Relaxed surfaces of PbLaS (Pmmn)

Miller indices refer to the conventional cell with roughly a = 4.1 Å, b = 4.1 Å, c = 9.8 Å. A slab's termination, or an adsorbate's site, needn't be the most stable one. Unless it was free, the lattice is the bulk crystal's, which may come from another functional.

A (001) slab (4 La, 4 Pb and 4 S atoms), relaxed in r2SCAN+rVV10 with the first 4 atoms held:
12
Lattice="4.1246 0 0 0 4.1511 0 0 0 32.4667" pbc="T T F"
S 3.093 1.038 14.371
La 1.031 3.113 14.887
Pb 3.093 3.113 17.58
Pb 1.031 1.038 18.54
Pb 3.093 3.113 7.343
Pb 1.031 1.038 8.747
La 3.093 1.038 11.483
S 1.031 3.113 11.986
La 3.093 1.038 21.14
S 1.031 3.113 21.581
S 3.093 1.038 24.348
La 1.031 3.113 24.289

A (110) slab (20 La, 20 Pb and 20 S atoms), relaxed in r2SCAN+rVV10:
60
Lattice="5.8518 0 0 0 19.519 0 0 0 30.2693" pbc="T T F"
Pb 3.617 9.129 7.921
Pb 0.691 10.39 7.921
S 5.818 3.745 9.309
S 2.892 15.774 9.309
S 2.882 6.08 9.39
S 5.808 13.44 9.39
La 2.864 3.293 9.513
La 5.786 6.589 9.455
La 2.86 12.93 9.455
La 5.79 16.226 9.513
Pb 4.374 0.389 10.462
Pb 1.448 19.13 10.462
Pb 1.323 9.383 10.742
Pb 4.249 10.136 10.742
La 5.765 3.089 12.226
S 2.853 3.731 12.243
S 5.778 6.085 12.237
S 2.852 13.434 12.237
S 5.779 15.788 12.243
La 2.84 16.43 12.226
La 2.85 6.708 12.289
La 5.775 12.811 12.289
Pb 1.548 0.404 13.426
Pb 4.474 19.115 13.426
Pb 4.315 9.382 13.791
Pb 1.39 10.137 13.791
La 2.848 3.137 15.13
S 5.783 3.689 15.113
La 5.799 6.622 15.139
La 2.873 12.897 15.139
S 2.857 15.83 15.113
La 5.774 16.382 15.13
S 2.864 6.07 15.156
S 5.79 13.449 15.156
Pb 4.331 0.378 16.478
Pb 1.406 19.141 16.478
Pb 1.247 9.356 16.844
Pb 4.173 10.163 16.844
La 5.797 3.051 17.98
S 2.869 3.675 18.032
S 5.794 6.029 18.026
La 2.881 6.671 18.044
La 5.807 12.848 18.044
S 2.868 13.49 18.026
S 5.795 15.844 18.032
La 2.871 16.468 17.98
Pb 1.472 0.377 19.527
Pb 4.398 19.143 19.527
Pb 4.273 9.37 19.808
Pb 1.347 10.149 19.808
La 2.861 3.171 20.815
La 5.783 6.467 20.756
La 2.857 13.052 20.756
La 5.786 16.348 20.815
S 5.765 3.68 20.879
S 2.839 15.839 20.879
S 2.829 6.014 20.96
S 5.755 13.505 20.96
Pb 5.03 0.631 22.349
Pb 2.104 18.888 22.349

A (111) slab (10 La, 10 Pb and 10 S atoms), relaxed in r2SCAN+rVV10 with the first 6 atoms held:
30
Lattice="5.8518 0 0 -2.9072 10.1887 0 0 0 27.8311" pbc="T T F"
La -0.047 0.938 13.425
S 2.879 1.432 13.573
Pb 1.426 7.208 13.778
Pb -1.5 8.128 14.053
S -0.047 3.715 14.258
La 2.879 4.209 14.406
S 2.923 3.15 8
Pb 1.105 8.654 8.041
La -0.032 2.757 8.062
Pb -1.785 9.813 8.393
S -0.008 5.403 8.76
La 2.917 5.882 8.939
La 2.847 1.706 10.613
S -0.071 2.292 10.8
Pb -1.445 8.18 10.932
Pb 1.496 8.94 11.08
S 2.869 4.552 11.469
La -0.068 5.102 11.672
La 2.9 0.045 16.159
S -0.036 0.596 16.363
Pb -1.571 6.396 16.751
Pb 1.371 7.156 16.899
S 2.904 2.855 17.031
La -0.014 3.441 17.218
La 2.86 9.454 18.892
S -0.067 9.933 19.071
Pb 1.71 5.523 19.438
S -0.091 1.998 19.831
La 2.865 2.39 19.769
Pb -1.179 6.682 19.79

A (012) slab (10 La, 10 Pb and 10 S atoms), relaxed in r2SCAN+rVV10 with the first 14 atoms held:
30
Lattice="4.1511 0 0 0 12.7788 0 0 0 31.3538" pbc="T T F"
La 1.038 3.568 12.212
La 3.113 12.408 12.841
Pb 3.113 9.02 13.004
S 1.038 1.354 14.084
S 3.113 4.505 14.12
Pb 1.038 9.618 15.199
La 1.038 6.231 15.362
La 3.113 2.291 15.992
Pb 3.113 11.683 16.154
S 1.038 4.017 17.234
S 3.113 7.168 17.27
Pb 1.038 12.281 18.349
La 1.038 8.893 18.512
La 3.113 4.954 19.142
S 3.113 12.166 7.998
Pb 3.113 6.82 8.643
Pb 1.038 4.629 8.915
La 1.038 0.889 9.111
La 3.113 9.969 9.765
S 3.113 1.92 10.962
S 1.038 11.519 10.978
Pb 1.038 7.029 11.278
Pb 3.113 1.493 20.076
S 1.038 6.602 20.392
S 3.113 9.782 20.376
La 1.038 11.332 21.589
La 3.113 7.634 22.243
Pb 3.113 3.893 22.439
Pb 1.038 1.702 22.711
S 1.038 9.135 23.355

A (001) slab (16 La, 16 Pb and 16 S atoms), relaxed in r2SCAN+rVV10:
48
Lattice="5.8518 0 0 0.0748 11.7034 0 0 0 36.1193" pbc="T T F"
Pb 4.642 9.044 7.565
Pb 1.341 11.437 7.565
Pb 1.943 8.875 8.937
Pb 4.039 11.607 8.937
La 0.065 10.241 11.519
La 2.959 1.412 11.741
La 2.949 7.366 11.741
La 0.028 4.389 11.853
S 2.954 4.389 11.86
S 0.051 1.505 11.995
S 5.857 7.273 11.995
S 2.991 10.241 12.169
S 0.065 10.241 14.434
S 2.953 1.473 14.531
S 2.955 7.305 14.531
S 0.028 4.389 14.551
La 0.023 1.428 15.056
La 2.954 4.389 15.103
La 5.885 7.35 15.056
La 2.991 10.241 15.089
Pb 4.446 2.917 17.695
Pb 1.462 5.86 17.695
Pb 4.483 8.787 17.74
Pb 1.5 11.694 17.74
Pb 4.35 0.008 18.424
Pb 1.52 2.936 18.38
Pb 4.388 5.842 18.38
Pb 1.557 8.769 18.424
La 0.028 4.389 21.03
La 0.065 10.241 21.016
La 2.921 1.498 21.063
La 2.986 7.28 21.063
S 5.843 1.453 21.588
S 0.065 7.325 21.588
S 2.991 10.241 21.568
S 2.954 4.389 21.685
S 0.028 4.389 23.951
S 2.894 1.421 24.124
S 3.014 7.356 24.124
S 0.065 10.241 24.26
La 2.991 10.241 24.266
La 5.837 1.514 24.379
La 0.07 7.263 24.379
La 2.954 4.389 24.6
Pb 4.832 3.023 27.182
Pb 1.076 5.755 27.182
Pb 1.678 3.193 28.554
Pb 4.23 5.585 28.554
